Relaxed crystal structures

SrPt2O4 (I41/a), relaxed in r2SCAN:
{"group": "I4_1/a", "origin": 2, "cell": {"a": 5.99, "c": 10.421}, "sites": [["Sr", "4a", 0, 0.25, 0.125], ["Pt", "8d", 0, 0, 0.5], ["O", "16f", 0.1546, 0.0298, 0.3331]]}
